Relaxed structures: Fm-3m SnTe(110) on P42/mnm SnO2(110)

3 cells of SnTe(110) on 4 of SnO2(110), with [001] along [001]; the film is strained by +1.1% and +0.0% in the plane and −0.1% along its normal. The learned potential PET-MAD placed the film on the substrate, for up to three pairs of terminations. DFT then relaxed up to 6 Å on each side of the interface, with the rest of the substrate held and the rest of the film rigid, and the same atoms of each slab alone.

The interface (96 O, 78 Sn and 30 Te atoms), relaxed in r2SCAN+rVV10:
204
Lattice="6.4097 0 0 0 13.4405 0 0 0 56" pbc="T T F"
O 3.204 0 7.198
O 6.409 0 7.198
O 3.204 6.721 7.198
O 6.409 6.721 7.198
O 1.602 2.111 8.371
O 4.807 2.111 8.371
O 1.602 4.6 8.368
O 4.806 4.6 8.368
Sn 1.602 6.716 8.363
Sn 4.807 6.716 8.363
O 1.602 8.831 8.371
O 4.807 8.831 8.371
O 1.602 11.32 8.368
O 4.806 11.32 8.368
Sn 1.602 13.437 8.363
Sn 4.807 13.437 8.363
Sn 3.204 3.356 8.633
Sn 6.409 3.356 8.633
Sn 3.204 10.076 8.633
Sn 6.409 10.076 8.633
O 0.001 6.716 9.811
O 3.206 6.716 9.811
O 0.001 13.437 9.811
O 3.206 13.437 9.811
O -0.001 3.359 10.626
O 3.204 3.359 10.626
O -0.001 10.08 10.626
O 3.204 10.08 10.626
O 1.603 1.313 11.904
O 4.807 1.313 11.904
Sn 1.602 3.358 11.946
Sn 4.807 3.358 11.946
O 1.602 5.403 11.905
O 4.807 5.403 11.905
Sn 0 6.718 11.857
Sn 3.205 6.718 11.857
O 1.603 8.033 11.904
O 4.807 8.033 11.904
Sn 1.602 10.078 11.946
Sn 4.807 10.078 11.946
O 1.602 12.123 11.905
O 4.807 12.123 11.905
Sn 0 13.438 11.857
Sn 3.205 13.438 11.857
O 0 3.36 13.203
O 3.205 3.36 13.203
O 0 10.08 13.203
O 3.205 10.08 13.203
O 0 0 13.951
O 3.205 0 13.951
O 0 6.72 13.951
O 3.205 6.72 13.951
Sn 1.602 0 15.257
Sn 4.807 0 15.257
O 1.602 2.054 15.257
O 4.807 2.054 15.257
Sn 0 3.36 15.257
Sn 3.205 3.36 15.257
O 1.602 4.666 15.257
O 4.807 4.666 15.257
Sn 1.602 6.72 15.257
Sn 4.807 6.72 15.257
O 1.602 8.774 15.257
O 4.807 8.774 15.257
Sn 0 10.08 15.257
Sn 3.205 10.08 15.257
O 1.602 11.386 15.257
O 4.807 11.386 15.257
O 0 0 16.563
O 3.205 0 16.563
O 0 6.72 16.563
O 3.205 6.72 16.563
O 0 3.36 17.311
O 3.205 3.36 17.311
O 0 10.08 17.311
O 3.205 10.08 17.311
Sn 0 0 18.617
Sn 3.205 0 18.617
O 1.602 1.306 18.617
O 4.807 1.306 18.617
Sn 1.602 3.36 18.617
Sn 4.807 3.36 18.617
O 1.602 5.414 18.617
O 4.807 5.414 18.617
Sn 0 6.72 18.617
Sn 3.205 6.72 18.617
O 1.602 8.026 18.617
O 4.807 8.026 18.617
Sn 1.602 10.08 18.617
Sn 4.807 10.08 18.617
O 1.602 12.134 18.617
O 4.807 12.134 18.617
O 0 3.36 19.923
O 3.205 3.36 19.923
O 0 10.08 19.923
O 3.205 10.08 19.923
O 0 0 20.671
O 3.205 0 20.671
O 0 6.72 20.671
O 3.205 6.72 20.671
Sn 1.602 0 21.942
Sn 4.806 0.001 21.942
O 1.609 2.044 21.976
O 4.8 2.044 21.976
Sn 3.204 3.36 21.99
Sn 6.409 3.355 21.973
O 1.604 4.664 21.997
O 4.804 4.664 21.997
Sn 1.595 6.721 21.968
Sn 4.814 6.721 21.969
O 1.604 8.777 21.997
O 4.804 8.777 21.997
Sn 3.204 10.081 21.99
Sn 6.409 10.086 21.973
O 1.609 11.397 21.976
O 4.8 11.397 21.976
O 3.202 0.002 23.28
O 6.408 0.002 23.286
O -0.001 6.721 23.311
O 3.202 6.721 23.256
O -0.001 3.287 24.008
O 6.409 10.154 24.007
O 3.204 3.302 24.072
O 3.204 10.139 24.071
Sn 3.198 0.002 25.278
Sn 6.403 0.002 25.295
O 4.777 5.436 25.346
Sn 3.202 6.722 25.267
O 4.777 8.008 25.346
Sn 1.582 3.381 25.38
Sn 4.831 3.385 25.381
O 1.622 5.436 25.356
Sn 6.403 6.722 25.384
O 1.622 8.008 25.355
Sn 1.582 10.062 25.379
Sn 4.831 10.059 25.381
O 1.597 1.284 25.537
O 4.799 1.285 25.533
O 1.596 12.159 25.531
O 4.8 12.158 25.53
O 0.004 3.503 26.606
O 0.004 9.942 26.605
O 3.21 3.403 26.703
O 3.21 10.043 26.703
Te 6.298 6.726 28.365
Sn 3.17 11.266 28.441
Sn 3.17 2.196 28.451
Sn 2.828 6.729 28.465
Te 6.176 2.003 28.846
Te 6.174 11.458 28.841
Te 3.008 4.536 30.419
Te 3.006 8.929 30.412
Sn 6.195 4.401 30.573
Sn 6.194 9.059 30.569
Sn 5.937 0.008 30.913
Te 2.862 0.007 31.076
Sn 2.868 2.156 33.112
Te 6.147 2.296 33.146
Te 6.078 6.73 33.131
Te 6.149 11.163 33.143
Sn 2.875 11.301 33.112
Sn 3.08 6.729 33.216
Te 2.915 0.009 35.326
Sn 6.12 0.009 35.326
Te 2.915 4.489 35.326
Sn 6.12 4.489 35.326
Te 2.915 8.969 35.326
Sn 6.12 8.969 35.326
Sn 2.915 2.249 37.565
Te 6.12 2.249 37.565
Sn 2.915 6.729 37.565
Te 6.12 6.729 37.565
Sn 2.915 11.21 37.565
Te 6.12 11.21 37.565
Te 2.915 0.009 39.804
Sn 6.12 0.009 39.804
Te 2.915 4.489 39.804
Sn 6.12 4.489 39.804
Te 2.915 8.969 39.804
Sn 6.12 8.969 39.804
Sn 2.915 2.249 42.044
Te 6.12 2.249 42.044
Sn 2.915 6.729 42.044
Te 6.12 6.729 42.044
Sn 2.915 11.21 42.044
Te 6.12 11.21 42.044
Te 2.915 0.009 44.283
Sn 6.12 0.009 44.283
Te 2.915 4.489 44.283
Sn 6.12 4.489 44.283
Te 2.915 8.969 44.283
Sn 6.12 8.969 44.283
Te 6.184 2.25 46.658
Sn 2.912 2.259 46.706
Sn 2.912 6.739 46.706
Te 6.184 6.73 46.658
Sn 2.912 11.219 46.706
Te 6.184 11.21 46.658
Te 3.039 0.019 48.741
Sn 5.955 0.014 48.673
Te 3.039 4.5 48.741
Sn 5.955 4.494 48.673
Te 3.039 8.98 48.741
Sn 5.955 8.974 48.673

The strained slab of Fm-3m SnTe(110) alone (30 Sn and 30 Te atoms), relaxed in r2SCAN+rVV10:
60
Lattice="6.4097 0 0 0 13.4405 0 0 0 33.6" pbc="T T F"
Te 6.114 2.249 6.739
Te 6.114 6.729 6.739
Te 6.114 11.21 6.739
Sn 2.61 2.249 6.881
Sn 2.61 6.729 6.881
Sn 2.61 11.21 6.881
Sn 6.008 0.01 8.764
Sn 6.008 4.49 8.764
Sn 6.008 8.97 8.764
Te 2.871 0.009 8.882
Te 2.871 4.489 8.882
Te 2.871 8.969 8.882
Te 6.106 2.247 11.228
Te 6.106 6.727 11.228
Te 6.106 11.207 11.228
Sn 2.674 2.246 11.301
Sn 2.674 6.726 11.301
Sn 2.674 11.207 11.301
Te 2.83 0.006 13.416
Sn 6.035 0.006 13.416
Te 2.83 4.487 13.416
Sn 6.035 4.487 13.416
Te 2.83 8.967 13.416
Sn 6.035 8.967 13.416
Sn 2.83 2.246 15.655
Te 6.035 2.246 15.655
Sn 2.83 6.727 15.655
Te 6.035 6.727 15.655
Sn 2.83 11.207 15.655
Te 6.035 11.207 15.655
Te 2.83 0.006 17.895
Sn 6.035 0.006 17.895
Te 2.83 4.487 17.895
Sn 6.035 4.487 17.895
Te 2.83 8.967 17.895
Sn 6.035 8.967 17.895
Sn 2.83 2.246 20.134
Te 6.035 2.246 20.134
Sn 2.83 6.727 20.134
Te 6.035 6.727 20.134
Sn 2.83 11.207 20.134
Te 6.035 11.207 20.134
Te 2.83 0.006 22.374
Sn 6.035 0.006 22.374
Te 2.83 4.487 22.374
Sn 6.035 4.487 22.374
Te 2.83 8.967 22.374
Sn 6.035 8.967 22.374
Te 6.1 2.247 24.748
Te 6.1 6.727 24.748
Te 6.1 11.207 24.748
Sn 2.827 2.256 24.797
Sn 2.827 6.736 24.797
Sn 2.827 11.216 24.797
Te 2.954 0.017 26.831
Sn 5.87 0.011 26.763
Te 2.954 4.497 26.831
Sn 5.87 4.491 26.763
Te 2.954 8.977 26.831
Sn 5.87 8.971 26.763
